Relaxed point defects in La2MgO2Se2 (P-4m2)

Each is one defect in a periodic cell, named by the atoms that it adds and removes. Nearby atoms may have rearranged, and its site needn't be the most stable one. Unless it was free, the lattice is the bulk crystal's, which may come from another functional.

Ge in place of one Se atom (GeLa16Mg8O16Se15, charge -2), loosely relaxed in r2SCAN:
56
Lattice="-8.1002 -8.1002 0 8.1002 -8.1002 0 0 -8.1002 9.3285" pbc="T T T"
Mg 4.025 -4.054 0.002
Mg -4.03 -4.05 -0.001
Se -2.028 -12.169 1.624
Se 2.028 -12.163 1.622
Se -6.069 -8.087 1.621
Se 6.071 -8.084 1.621
Se -2.039 -8.13 1.653
Se 2.042 -8.123 1.656
Se -2.038 -4.02 1.653
Se 2.041 -4.025 1.656
La 0.002 -18.239 3.413
La -4.071 -14.177 3.44
La 0 -14.178 3.439
La 4.071 -14.177 3.437
La 0.001 -10.111 3.415
La 0.001 -6.077 3.405
La -4.049 -10.125 3.469
La 4.051 -10.126 3.469
O 0 -16.226 4.591
O -2.048 -14.176 4.595
O 2.048 -14.176 4.596
O -0.001 -12.13 4.59
O -0.001 -8.091 4.649
O 0 -4.062 4.647
O -2.014 -18.23 4.675
O 2.012 -18.231 4.676
O -4.054 -16.199 4.689
O 4.054 -16.194 4.689
O -4.054 -12.155 4.689
O 4.055 -12.159 4.688
O -2.016 -10.124 4.676
O 2.012 -10.123 4.675
O -2.008 -6.076 4.667
O 2.007 -6.076 4.667
La -1.976 -16.151 5.926
La 1.968 -16.152 5.927
La -1.975 -12.207 5.929
La 1.968 -12.205 5.927
La -6.084 -12.147 5.903
La 6.081 -12.147 5.9
La -2.02 -8.107 5.9
La 2.016 -8.107 5.9
Ge -0.001 -14.181 7.514
Se -0.003 -22.278 7.698
Se -0.003 -18.297 7.69
Se -4.054 -18.23 7.692
Se 4.045 -18.226 7.692
Se -4.129 -14.176 7.707
Se 4.127 -14.175 7.702
Se -0.001 -10.053 7.692
Mg -0.002 -16.064 9.229
Mg -0.002 -12.294 9.226
Mg -0.002 -24.292 9.325
Mg -0.002 -20.261 9.322
Mg -4.03 -16.203 9.327
Mg 4.024 -16.199 9.327

Ge in place of one Se atom (GeLa16Mg8O16Se15), relaxed in r2SCAN:
56
Lattice="-8.1002 -8.1002 0 8.1002 -8.1002 0 0 -8.1002 9.3285" pbc="T T T"
Mg -0.067 -8.159 0.034
Mg 4.011 -8.117 0
Mg -0.068 -3.995 0.033
Mg 4.011 -4.036 0
Mg 4.177 -12.072 0.059
Mg -3.922 -8.184 0.058
Se -2.026 -12.158 1.589
Se 2.076 -12.182 1.595
Se -6.021 -8.08 1.595
Se 2.02 -8.135 1.65
Se 6.075 -8.104 1.589
Se 2.018 -4.009 1.647
Se -2.025 -8.184 1.776
Se -2.025 -3.967 1.776
La -0.009 -18.239 3.396
La -4.064 -14.177 3.413
La -0.012 -14.178 3.402
La -4.056 -10.124 3.438
La -0.009 -10.116 3.397
La 4.037 -10.13 3.444
La -0.005 -6.078 3.417
La 4.031 -14.179 3.455
O 0.005 -16.216 4.592
O -2.045 -14.176 4.577
O 0.005 -12.139 4.594
O 6.074 -10.153 4.65
O 2.008 -18.227 4.663
O 4.018 -16.203 4.698
O -6.076 -14.177 4.691
O 1.995 -14.178 4.681
O 6.066 -14.178 4.688
O -4.069 -12.155 4.669
O 4.017 -12.154 4.699
O -2.025 -10.102 4.651
O 2.004 -10.129 4.668
O 0.001 -8.098 4.659
O 4.03 -8.098 4.671
O 0.002 -4.057 4.658
La -1.998 -16.218 5.843
La -1.999 -12.136 5.846
La 1.973 -16.215 5.888
La -6.097 -12.126 5.878
La 1.973 -12.141 5.891
La 6.07 -12.145 5.892
La -2.031 -8.111 5.894
La 2.001 -8.128 5.878
Se 0.097 -22.277 7.688
Se -0.001 -18.289 7.683
Se -4.052 -18.213 7.686
Se 4.05 -18.243 7.69
Se 3.88 -14.177 7.718
Se 0.005 -10.065 7.686
Ge -0.493 -14.178 7.832
Se -3.246 -14.178 7.939
Mg 0.028 -20.269 9.318
Mg -8.071 -16.186 9.319

Ge in place of one Se atom (GeLa16Mg8O16Se15, charge +2), loosely relaxed in r2SCAN:
56
Lattice="-8.1002 -8.1002 0 8.1002 -8.1002 0 0 -8.1002 9.3285" pbc="T T T"
Mg -4.026 -8.259 0.078
Mg -0.194 -8.236 0.127
Se -1.864 -4.38 1.376
Se -1.972 -12.197 1.629
Se 2.074 -12.149 1.628
Se 6.078 -8.174 1.59
Se -6.089 -8.079 1.626
Se 1.975 -8.098 1.587
Se 2.053 -4.034 1.564
Se -2.125 -8.273 1.816
La 0.056 -18.197 3.409
La -3.985 -14.171 3.434
La 4.032 -14.219 3.424
La -4.024 -10.15 3.422
La 0.009 -10.133 3.434
La 4.03 -10.097 3.376
La 0.056 -6.097 3.388
La 0.018 -14.171 3.466
O 4.069 -12.144 4.58
O 6.091 -10.154 4.561
O -6.061 -10.128 4.649
O 2.065 -10.11 4.634
O 0.041 -8.088 4.638
O 4.081 -8.108 4.637
O -2.01 -6.065 4.611
O 0.029 -4.046 4.59
O 0.028 -16.208 4.701
O -6.021 -14.168 4.653
O -1.979 -14.187 4.736
O 2.023 -14.18 4.731
O -4.027 -12.165 4.672
O 0.042 -12.15 4.711
O -2.004 -10.111 4.672
O -4.056 -8.115 4.675
La -2.022 -16.295 5.842
La 6.105 -12.165 5.83
La -6.076 -12.136 5.85
La 2.079 -16.25 5.898
La -2 -12.081 5.891
La 2.101 -12.104 5.856
La -2.001 -8.067 5.858
La 2.041 -8.097 5.858
Se 0.045 -9.887 7.571
Se 0.127 -22.182 7.656
Se -4.017 -18.242 7.658
Se -0.001 -18.173 7.667
Se 4.074 -18.227 7.674
Se 3.964 -14.174 7.679
Se -3.606 -14.213 7.87
Ge -1.148 -13.904 8.566
Mg 0.01 -24.152 9.31
Mg -3.983 -20.264 9.306
Mg 0.039 -20.205 9.315
Mg 4.019 -20.159 9.314
Mg 4.018 -16.193 9.312
Mg 0.156 -11.637 9.277

Ge in place of one Se atom (GeLa16Mg8O16Se15, charge +4), relaxed in r2SCAN:
56
Lattice="-8.1002 -8.1002 0 8.1002 -8.1002 0 0 -8.1002 9.3285" pbc="T T T"
Mg 0.256 -12.342 0.006
Mg -0.021 -3.51 0.23
Se -1.991 -12.107 1.45
Se -1.842 -7.959 1.362
Se 2.007 -8.085 1.529
Se -6.082 -8.036 1.65
Se 6.114 -8.042 1.635
Se 2.127 -12.115 1.67
Se -2.008 -4.013 1.653
Se 1.989 -4.021 1.654
La -3.997 -14.129 3.405
La 4.037 -14.09 3.427
La -4.085 -10.07 3.369
La 0.072 -10.078 3.384
La 4.124 -10.083 3.408
La 0.035 -5.985 3.406
La 0.01 -18.146 3.512
La 0.051 -14.141 3.471
O -2.006 -10.055 4.524
O -4.016 -16.142 4.623
O -6.029 -14.122 4.605
O -4.023 -12.084 4.572
O 2.08 -10.056 4.626
O -4.027 -8.052 4.574
O 0.037 -8.049 4.587
O -2.009 -6.027 4.611
O 0.027 -20.194 4.704
O -2.005 -18.175 4.732
O 2.056 -18.177 4.67
O -1.988 -14.102 4.677
O 2.041 -14.111 4.723
O 0.035 -12.089 4.672
O 4.085 -12.085 4.667
O 0.029 -16.125 4.789
La -2.044 -12.003 5.807
La 2.078 -12.039 5.844
La -1.996 -8.059 5.812
La 2.036 -8.019 5.834
La 2.133 -16.177 5.88
La -2.055 -16.14 5.871
La 6.1 -12.158 5.885
La -6.012 -12.127 5.865
Se 0.045 -22.28 7.614
Se 4.102 -18.161 7.636
Se -3.895 -14.04 7.634
Se 0.05 -10.091 7.604
Se 3.922 -14.158 7.655
Se -4.017 -18.141 7.84
Se 0.126 -18.153 7.871
Ge 0.306 -15.802 9.152
Mg 0.007 -24.243 9.302
Mg 4.112 -20.136 9.304
Mg -1.948 -18.165 9.298
Mg 4.161 -16.178 9.272
Mg -4.218 -15.907 9.287
Mg 3.875 -12.262 9.309

Ge in place of one Se atom (GeLa16Mg8O16Se15, charge +1, atomic moments summing to 0.5 μB), loosely relaxed in r2SCAN:
56
Lattice="-8.1002 -8.1002 0 8.1002 -8.1002 0 0 -8.1002 9.3285" pbc="T T T"
Mg -0.108 -8.353 0.034
Mg -0.108 -3.798 0.031
Mg 4.122 -12.032 0.071
Mg -3.977 -8.223 0.074
Se -2.013 -12.174 1.609
Se 2.051 -12.18 1.613
Se -6.05 -8.082 1.617
Se 1.992 -8.13 1.588
Se 6.087 -8.091 1.61
Se 1.989 -4.024 1.585
Se -2.039 -8.19 1.758
Se -2.04 -3.959 1.753
La 0.007 -18.221 3.411
La -4.024 -14.178 3.423
La 4.031 -14.178 3.439
La -4.048 -10.133 3.411
La 0.008 -10.134 3.409
La 4.052 -10.123 3.411
La 0.014 -6.076 3.382
La 0.006 -14.179 3.451
O -6.069 -10.131 4.649
O -2.018 -10.108 4.641
O 2.03 -10.123 4.649
O 6.081 -10.147 4.641
O 0.018 -8.097 4.631
O -2.022 -6.077 4.647
O 0.018 -4.057 4.633
O 0.017 -16.207 4.677
O 4.037 -16.209 4.667
O -6.053 -14.177 4.655
O -2.012 -14.177 4.675
O 2.009 -14.177 4.726
O -4.046 -12.158 4.656
O 0.017 -12.148 4.675
O 4.036 -12.147 4.667
O 4.053 -8.097 4.656
La -2.019 -16.261 5.861
La 2.045 -16.242 5.885
La 6.088 -12.163 5.868
La -6.085 -12.139 5.857
La -2.018 -12.093 5.861
La 2.043 -12.112 5.885
La -2.011 -8.092 5.867
La 2.015 -8.114 5.855
Se 0.021 -18.327 7.64
Se 0.021 -10.025 7.638
Se 0.121 -22.277 7.662
Se -4.04 -18.223 7.68
Se 4.058 -18.23 7.68
Se 3.934 -14.177 7.697
Se -3.411 -14.179 7.952
Ge -0.792 -14.177 8.109
Mg 0.026 -24.255 9.317
Mg 0.026 -20.3 9.317
Mg 4.037 -16.203 9.321
Mg 4.037 -12.151 9.321

Ge in place of one Se atom (GeLa16Mg8O16Se15, charge +3, atomic moments summing to 0.5 μB), loosely relaxed in r2SCAN:
56
Lattice="-8.1002 -8.1002 0 8.1002 -8.1002 0 0 -8.1002 9.3285" pbc="T T T"
Mg 0.02 -3.945 0.207
Se -1.947 -12.034 1.448
Se 1.88 -7.992 1.449
Se -1.875 -7.914 1.395
Se 2.124 -12.101 1.636
Se -6.09 -8.033 1.65
Se 6.054 -8.035 1.622
Se -2.022 -3.983 1.698
Se 2.073 -3.971 1.714
La -4.004 -14.129 3.416
La -4.079 -10.062 3.387
La 0.078 -10.08 3.378
La 4.13 -10.092 3.413
La 0.039 -6.006 3.413
La 0.019 -18.165 3.475
La 0.053 -14.141 3.453
La 4.046 -14.099 3.454
O -1.995 -10.055 4.532
O -4.008 -16.15 4.636
O -6.022 -14.142 4.628
O -4.012 -12.081 4.585
O 0.04 -12.092 4.647
O 2.08 -10.06 4.617
O -4.039 -8.056 4.62
O 0.041 -8.072 4.605
O -2.009 -6.049 4.636
O -2.003 -18.178 4.7
O 2.057 -18.178 4.663
O 0.029 -16.136 4.746
O -1.975 -14.107 4.672
O 2.028 -14.125 4.733
O -8.066 -12.113 4.653
O 4.085 -12.085 4.678
La 2.073 -12.052 5.841
La -2.026 -12.014 5.806
La -1.992 -8.066 5.829
La 2.041 -8.036 5.839
La -2.024 -16.155 5.863
La 2.088 -16.202 5.91
La 6.135 -12.15 5.883
La -6.029 -12.124 5.86
Se 0.045 -22.422 7.644
Se 0.084 -18.398 7.647
Se 4.107 -18.137 7.646
Se -3.89 -14.023 7.635
Se 3.899 -14.101 7.669
Se 0.07 -10.288 7.701
Se -3.976 -18.089 7.844
Mg -1.792 -18.073 9.235
Mg 0.252 -20.461 9.254
Mg 4.137 -20.119 9.306
Mg 4.071 -16.134 9.268
Mg -4.212 -15.888 9.298
Ge 0.145 -15.064 9.31
Mg 3.93 -12.186 9.322
Mg -0.021 -8.194 9.317

Ge in place of one Se atom (GeLa32Mg16O32Se31, charge -1, atomic moments summing to 0.5 μB), relaxed in r2SCAN:
112
Lattice="8.1002 8.1002 -9.3285 8.1002 -8.1002 -9.3285 -8.1002 8.1002 -9.3285" pbc="T T T"
La 8.1 6.058 -24.576
O 8.101 8.074 -23.387
O 6.068 10.125 -23.36
O 4.05 4.049 -23.312
O 12.15 4.048 -23.309
O 6.081 6.063 -23.333
O 10.119 6.062 -23.332
O 4.051 8.099 -23.314
La 6.087 4.053 -22.085
La 10.112 4.052 -22.084
La 6.12 8.108 -22.089
Se 4.062 2.025 -20.281
Se 8.098 2.026 -20.294
Se 12.141 2.025 -20.279
Se 8.102 6 -20.291
Se 4.064 6.079 -20.287
Se 4.105 10.125 -20.283
Mg 8.101 0.021 -18.654
Mg 8.101 4.03 -18.653
Mg 0.002 4.051 -18.657
Mg 4.067 4.056 -18.656
Mg 12.135 4.056 -18.655
Mg 0.003 8.099 -18.655
Mg 0.002 12.151 -18.655
Mg 4.089 8.097 -18.648
Se 2.032 -0.003 -17.041
Se 6.08 0.024 -17.01
Se 10.121 0.024 -17.008
Se 14.17 -0.001 -17.043
Se 6.08 4.029 -17.008
Se 10.121 4.027 -17.007
Se 2.033 4.054 -17.042
Se 2.032 8.101 -17.041
Se 6.06 8.057 -16.976
Se 2.031 12.151 -17.041
La 4.049 -2.024 -15.217
La 8.1 -2.024 -15.221
La 12.151 -2.022 -15.219
La 0 2.025 -15.231
La 4.05 2.025 -15.217
La 8.1 2.025 -15.199
La 12.152 2.025 -15.217
La -0.001 6.092 -15.247
La 4.044 6.075 -15.217
La 8.1 6.075 -15.221
La -0.002 10.124 -15.235
La 4.054 10.126 -15.226
O 0 4.076 -14.058
O 6.076 -2.024 -13.976
O 10.125 -2.023 -13.977
O 4.051 -0.001 -13.985
O 8.101 -0.001 -13.978
O 2.033 2.025 -14.03
O 6.075 2.025 -13.973
O 10.126 2.026 -13.974
O -4.049 4.051 -13.985
O 4.049 4.051 -13.985
O 8.1 4.052 -13.978
O -2.019 6.088 -14.002
O 2.017 6.088 -14.001
O 6.074 6.074 -13.978
O 10.125 6.073 -13.978
O -4.049 8.103 -13.983
O 0 8.111 -14.008
O 4.048 8.103 -13.982
O -2.026 10.126 -13.999
O 2.024 10.125 -14
O 0 12.139 -14.009
La 6.074 -4.053 -12.76
La 10.127 -4.052 -12.762
La 1.982 0.007 -12.76
La 6.065 -0.002 -12.754
La 10.137 -0.001 -12.754
La -1.981 4.042 -12.76
La 1.981 4.042 -12.759
La 6.064 4.052 -12.754
La 10.136 4.052 -12.754
La -2.013 8.098 -12.755
La 2.011 8.098 -12.754
La 6.071 8.102 -12.761
Se 8.103 -6.075 -10.956
Se 4.038 -2.022 -10.958
Se 8.108 -2.026 -10.953
Ge 0 2.025 -11.01
Se 3.995 2.025 -10.954
Se -4.036 6.072 -10.958
Se 0 6.149 -10.963
Se 4.038 6.072 -10.957
Se 8.105 6.077 -10.953
Se 8.102 2.025 -10.948
Mg 0 0.019 -9.346
Mg 4.013 -0.003 -9.32
Mg 0 4.031 -9.346
Mg -4.012 4.053 -9.319
Mg 4.013 4.052 -9.32
Mg -8.098 8.1 -9.328
Mg -4.034 8.096 -9.327
Mg 4.035 8.094 -9.327
Se 6.07 -4.049 -7.714
Se 6.07 0.001 -7.714
Se 6.069 4.05 -7.714
Se 2.041 -0.041 -7.648
Se -2.04 4.092 -7.647
Se 2.041 4.091 -7.648
La 4.053 -2.026 -5.889
La 0 2.024 -5.922
La 4.046 2.025 -5.898
O 0 0.003 -4.661
O -2.021 2.025 -4.662
O 2.02 2.025 -4.662
O 0 4.047 -4.662
La 2.028 0.002 -3.433
